Relaxed structures from a DFT study of the reaction C3H9OSi* + H* → C3H10OSi at a full inhibitor layer of (dimethylamino)trimethylsilane (bound by SiMe3(NMe2) + H* → SiC3H9* + C2H7N; 2.7 per nm²) on amorphous MoO3 with 4.1 OH per nm² (a model of molybdenum's native oxide)

They can include metastable forms and reference structures, such as a clean host or a free molecule. Learned potentials proposed many of the starting structures, and made any amorphous part.

A slab (C9H28Mo24O74Si3), relaxed in r2SCAN+rVV10 with the first 43 atoms held:
138
Lattice="13 0 0 -6.5 11.2583 0 0 0 30" pbc="T T F"
O -2.151 4.494 6
O -0.95 9.185 7.229
O 8.567 1.091 7.396
Mo -2.117 4.834 7.626
O -1.539 6.527 7.747
O 6.435 5.624 7.984
O 9.152 5.327 8.115
O -0.499 4.087 8.322
O 10.257 3.019 8.43
O 5.813 8.746 8.506
O 2.169 2.164 8.592
O 3.189 4.625 8.637
Mo -1.074 8.255 8.609
O 0.763 7.199 8.722
Mo 8.963 1.84 8.828
O 2.924 8.847 8.979
O 7.749 3.328 9.081
Mo 7.602 5.463 9.164
O -2.623 8.65 9.317
O 4.824 2.537 9.488
Mo 2.947 3.269 9.6
O 0.022 9.267 9.84
O 9.829 0.616 9.915
O -0.38 1.605 9.937
O 7.693 7.056 9.885
Mo 1.635 8.255 9.87
Mo -0.291 3.282 9.985
O -5.095 9.765 10.029
O 7.378 1.193 10.089
Mo 6.277 8.704 10.109
O -2.503 11.09 10.23
Mo 6.331 2.698 10.397
O 1.331 3.843 10.587
O 6.424 4.612 10.554
O -1.199 6.78 10.633
O 5.244 7.024 10.683
O 5.21 9.742 10.908
Mo -3.538 9.984 10.949
O 9.081 5.018 10.977
O -1.529 3.874 11.064
O 2.178 7.141 11.236
O 3.85 4.557 11.278
O 2.118 9.838 11.312
O 3.029 2.082 11.473
Mo 9.015 0.257 11.633
O 9.064 2.447 11.7
Mo 4.907 5.762 11.887
O -2.707 8.588 11.989
O 5.997 2.461 12.058
Mo 9.672 4.032 12.282
Mo -1.508 7.223 12.256
O 7.156 8.274 12.297
O -4.089 10.901 12.347
O 10.317 0.197 12.674
O 0.154 7.737 12.77
O 7.552 0.52 12.901
O -2.119 5.725 12.936
Mo 2.758 1.664 13.132
O 0.853 1.88 13.137
O 6.108 5.102 13.066
O 3.922 6.698 13.079
Mo 1.975 7.116 13.212
O 4.577 0.805 13.509
O 11.117 3.036 13.45
O 8.614 4.401 13.619
O 1.515 5.655 13.898
Mo 6.262 1.195 14
O 3.227 3.052 13.962
Mo 7.073 8.411 14.022
Mo -0.545 2.246 14.319
O -1.884 7.91 14.467
O 2.199 8.291 14.451
O 5.636 9.337 14.514
O 6.538 2.884 14.644
O -4.54 9.281 14.618
O 7.103 6.756 14.735
Mo 6.74 4.809 14.916
O 2.365 0.595 15.022
O 12.041 0.714 15.102
H 2.754 9.597 15.055
O 6.451 0.263 15.389
O 3.243 10.402 15.426
O 0.105 3.288 15.471
O 5.295 5.005 15.721
Mo -2.131 7.709 16.148
O 10.274 3.376 16.18
Mo 4.876 10.269 16.198
O 7.943 4.721 16.253
Mo -4.284 10.675 16.301
O -1.557 5.879 16.386
H 4.486 2.548 16.543
H 2.188 6.819 16.488
O -3.726 6.94 16.496
O -2.94 9.475 16.597
O 7.049 10.26 16.648
Mo 9.861 4.909 16.806
H 1 5.566 16.883
O 4.798 8.773 16.955
O -0.628 8.187 17.109
H 3.153 3.399 17.308
C 1.605 6.375 17.297
C 4.069 2.839 17.51
O 11.209 0.146 17.604
H 1.796 9.738 17.677
O 2.588 0.448 17.764
H -0.856 3.08 17.83
H -0.857 11.218 17.773
H 4.783 3.522 17.978
H 2.314 5.946 18.013
H 0.576 2.119 18.186
Si 0.578 7.652 18.164
O 9.851 4.743 18.487
Si 3.76 1.358 18.575
C -0.387 2.449 18.583
C 1.579 9.165 18.582
C 5.248 0.26 18.746
H 9.353 2.117 18.915
Si 11.539 1.004 19.016
H 2.533 8.876 19.031
H 6.043 0.787 19.282
H 1.053 9.822 19.276
H -1.495 10.613 19.307
H -0.909 6.086 19.369
H -0.204 3.058 19.473
C -0.29 6.943 19.65
C 9.868 1.498 19.652
H -6.133 10.751 19.671
H 9.256 0.618 19.861
H 2.152 2.424 20.125
H -0.935 7.682 20.13
C 5.927 11.067 20.131
C 3.031 1.787 20.229
H 5.328 10.175 20.323
H 0.433 6.6 20.395
H 9.959 2.085 20.569
H 2.739 0.888 20.775
H 3.766 2.323 20.835
H 12.662 0.274 21.091

A slab (C12H38Mo24O75Si4), relaxed in r2SCAN+rVV10 with the first 43 atoms held:
153
Lattice="13 0 0 -6.5 11.2583 0 0 0 30" pbc="T T F"
O -2.151 4.494 6
O -0.95 9.185 7.229
O 8.567 1.091 7.396
Mo -2.117 4.834 7.626
O -1.539 6.527 7.747
O 6.435 5.624 7.984
O 9.152 5.327 8.115
O -0.499 4.087 8.322
O 10.257 3.019 8.43
O 5.813 8.746 8.506
O 2.169 2.164 8.592
O 3.189 4.625 8.637
Mo -1.074 8.255 8.609
O 0.763 7.199 8.722
Mo 8.963 1.84 8.828
O 2.924 8.847 8.979
O 7.749 3.328 9.081
Mo 7.602 5.463 9.164
O -2.623 8.65 9.317
O 4.824 2.537 9.488
Mo 2.947 3.269 9.6
O 0.022 9.267 9.84
O 9.829 0.616 9.915
O -0.38 1.605 9.937
O 7.693 7.056 9.885
Mo 1.635 8.255 9.87
Mo -0.291 3.282 9.985
O -5.095 9.765 10.029
O 7.378 1.193 10.089
Mo 6.277 8.704 10.109
O -2.503 11.09 10.23
Mo 6.331 2.698 10.397
O 1.331 3.843 10.587
O 6.424 4.612 10.554
O -1.199 6.78 10.633
O 5.244 7.024 10.683
O 5.21 9.742 10.908
Mo -3.538 9.984 10.949
O 9.081 5.018 10.977
O -1.529 3.874 11.064
O 2.178 7.141 11.236
O 3.85 4.557 11.278
O 2.118 9.838 11.312
O 3.025 2.073 11.469
Mo 9.003 0.257 11.627
O 9.045 2.454 11.702
Mo 4.914 5.755 11.89
O -2.701 8.595 11.988
O 5.979 2.452 12.053
Mo 9.663 4.034 12.278
Mo -1.498 7.237 12.258
O 7.235 8.285 12.358
O -4.089 10.891 12.356
O 10.298 0.213 12.679
O 7.511 0.501 12.85
O 0.169 7.747 12.754
O 0.797 1.908 13.038
O -2.13 5.759 12.959
Mo 2.726 1.674 13.131
O 6.088 5.073 13.089
O 3.934 6.701 13.07
Mo 2.011 7.215 13.2
O 11.098 3.055 13.434
O 4.529 0.846 13.591
O 8.604 4.419 13.607
O 3.143 3.086 13.948
Mo 6.26 1.168 13.998
O 1.563 5.86 14.095
Mo 7.115 8.408 14.086
O 2.296 8.556 14.227
Mo -0.541 2.284 14.269
O -1.791 8.067 14.482
O 5.745 9.431 14.504
O 6.605 2.839 14.639
O 6.96 6.763 14.775
O -4.428 9.099 14.842
Mo 6.746 4.769 14.93
H 2.894 9.776 14.938
O 2.124 0.687 14.956
O 11.993 0.841 15.137
O 6.526 0.21 15.352
O 0.129 3.389 15.385
O 3.374 10.526 15.403
O 5.333 4.858 15.816
H -0.639 4.835 15.857
O -2.552 10.293 15.92
Mo -2.495 8.372 16.014
O 10.238 3.292 16.129
O 8.017 4.757 16.177
O -1.254 5.51 16.227
O -3.485 6.886 16.243
H 1.823 8.068 16.318
Mo 4.956 10.327 16.281
Mo -4.288 10.895 16.365
H 2.591 3.71 16.499
Mo 10.015 4.9 16.648
H 1.388 6.385 16.632
O -6.038 10.522 16.605
H 5.221 2.222 16.719
O 4.812 8.769 16.885
C 1.599 7.346 17.101
O -1.166 8.187 17.22
H 6.636 7.281 17.404
H 8.787 1.854 17.495
O -3.952 9.179 17.488
C 2.563 3.716 17.592
O 2.538 0.844 17.675
H 2.501 7.238 17.711
O 11.092 0.069 17.753
C 5.122 2.037 17.79
H -0.828 2.869 17.813
H 1.524 3.834 17.905
H 3.127 4.594 17.922
H 5.529 1.045 17.998
H 0.748 10.306 18.064
Si 0.212 7.919 18.169
Si 3.349 2.202 18.302
H 5.742 2.779 18.301
O 9.96 4.854 18.341
H 7.625 6.181 18.369
C 7.106 7.14 18.377
C 8.968 1.755 18.566
C -0.924 2.462 18.82
Si -4.731 8.523 18.821
Si 10.708 1.214 18.928
C 0.568 9.601 18.88
H 8.267 1.022 18.97
H 8.768 2.721 19.035
H -0.709 5.794 19.013
H 0.015 1.959 19.071
H 6.302 7.085 19.117
H 6.488 10.237 19.141
H -1.073 3.29 19.517
C -0.165 6.631 19.455
H -2.874 7.044 19.487
H 1.462 9.574 19.508
H -0.261 9.978 19.484
C -5.64 9.897 19.699
H 0.787 6.245 19.832
C -3.39 7.889 19.942
H -4.994 10.759 19.881
C 3.14 2.07 20.145
H -2.658 8.667 20.175
H -0.74 7.007 20.3
H 2.089 2.105 20.437
H 3.571 1.143 20.529
C 10.745 0.362 20.585
H 3.649 2.902 20.638
H 3.667 10.693 20.566
H 7.013 9.527 20.668
H 11.757 0.126 20.912
H -3.823 7.539 20.883
H 10.29 1.016 21.334

A slab (C12H38Mo24O75Si4), relaxed in r2SCAN+rVV10 with the first 43 atoms held:
153
Lattice="13 0 0 -6.5 11.2583 0 0 0 30" pbc="T T F"
O -2.151 4.494 6
O -0.95 9.185 7.229
O 8.567 1.091 7.396
Mo -2.117 4.834 7.626
O -1.539 6.527 7.747
O 6.435 5.624 7.984
O 9.152 5.327 8.115
O -0.499 4.087 8.322
O 10.257 3.019 8.43
O 5.813 8.746 8.506
O 2.169 2.164 8.592
O 3.189 4.625 8.637
Mo -1.074 8.255 8.609
O 0.763 7.199 8.722
Mo 8.963 1.84 8.828
O 2.924 8.847 8.979
O 7.749 3.328 9.081
Mo 7.602 5.463 9.164
O -2.623 8.65 9.317
O 4.824 2.537 9.488
Mo 2.947 3.269 9.6
O 0.022 9.267 9.84
O 9.829 0.616 9.915
O -0.38 1.605 9.937
O 7.693 7.056 9.885
Mo 1.635 8.255 9.87
Mo -0.291 3.282 9.985
O -5.095 9.765 10.029
O 7.378 1.193 10.089
Mo 6.277 8.704 10.109
O -2.503 11.09 10.23
Mo 6.331 2.698 10.397
O 1.331 3.843 10.587
O 6.424 4.612 10.554
O -1.199 6.78 10.633
O 5.244 7.024 10.683
O 5.21 9.742 10.908
Mo -3.538 9.984 10.949
O 9.081 5.018 10.977
O -1.529 3.874 11.064
O 2.178 7.141 11.236
O 3.85 4.557 11.278
O 2.118 9.838 11.312
O 2.976 2.082 11.525
Mo 9.016 0.255 11.629
O 9.084 2.449 11.725
Mo 4.912 5.756 11.881
O -2.775 8.542 11.911
O 6.001 2.459 12.058
Mo 9.658 4.05 12.301
Mo -1.507 7.253 12.252
O 7.178 8.263 12.333
O -4.075 10.862 12.389
O 10.326 0.197 12.659
O 0.204 7.677 12.736
O 7.547 0.505 12.898
O -2.146 5.789 12.946
O 6.105 5.066 13.06
O 3.924 6.668 13.077
Mo 2.728 1.609 13.172
Mo 1.945 6.989 13.2
O 0.814 1.741 13.255
O 4.575 0.795 13.501
O 11.119 3.163 13.527
O 8.568 4.396 13.609
O 1.496 5.461 13.737
Mo 6.258 1.158 14.002
O 3.172 2.982 14.038
Mo 6.967 8.402 14.05
O -1.699 8.341 14.219
Mo -0.62 2.221 14.36
O 5.571 9.421 14.401
O 2.16 8.033 14.558
O 6.581 2.84 14.668
O 6.837 6.775 14.773
Mo 6.673 4.765 14.906
O -4.659 9.169 14.859
H 2.729 9.329 15.019
O 2.448 0.493 15.132
O 11.639 0.801 15.085
O 6.438 0.203 15.377
O -3.306 6.618 15.385
O 3.165 10.186 15.361
O 0.033 3.134 15.615
O 5.199 4.886 15.673
Mo -2.209 7.902 15.815
Mo 4.779 10.258 16.183
H 9.271 2.352 16.318
O 7.856 4.86 16.259
H 2.414 6.223 16.321
Mo -4.407 10.618 16.399
H 4.611 2.321 16.53
O -0.631 7.345 16.538
O -2.775 9.554 16.464
O 6.821 10.679 16.457
H 1.231 4.948 16.66
H 8.214 1.037 16.856
O 4.937 8.739 16.885
H 3.192 3.227 17.046
O -2.214 4.552 16.982
C 1.748 5.814 17.081
H 1.554 9.24 17.114
C 8.807 1.892 17.194
C 4.086 2.714 17.405
Mo 9.413 5.468 17.36
O 10.826 0.014 17.617
H 8.128 2.616 17.649
Si 0.542 7.062 17.721
O 2.568 0.361 17.844
O -3.054 7.163 17.787
H 4.737 3.461 17.867
H 2.368 5.471 17.915
H -4.13 8.283 17.885
O -4.863 8.969 17.938
C 1.312 8.725 18.046
H -0.871 11.225 17.969
H -0.94 2.722 18.136
Si 10.058 1.292 18.424
Si 3.707 1.355 18.599
H 2.236 8.619 18.622
H 0.628 9.36 18.613
O 8.82 4.843 18.835
H 5.664 7.353 18.834
C 5.202 0.301 18.918
C 11.412 2.433 18.964
H -0.735 5.439 19.079
C -0.298 6.424 19.252
H 5.966 0.881 19.444
H 10.975 3.341 19.387
H 5.535 10.368 19.388
H 0.532 0.04 19.48
H 7.03 6.434 19.498
Si 7.492 8.865 19.506
H -1.529 10.678 19.519
H -1.088 7.094 19.594
C 6.434 7.343 19.608
H 1.947 11.086 19.609
H -0.992 1.944 19.738
C 6.521 10.407 19.848
C 9.21 0.55 19.903
H 1.968 2.507 19.912
C 2.883 1.959 20.15
H 0.443 6.328 20.051
H -3.437 7.86 20.399
H 8.722 1.348 20.471
H 9.918 0.053 20.569
H 5.938 7.293 20.582
H -3.414 9.617 20.604
H 3.545 2.634 20.697
C -4.048 8.729 20.656
H 2.621 1.133 20.815
H 6.385 10.517 20.928
H -4.378 8.614 21.691
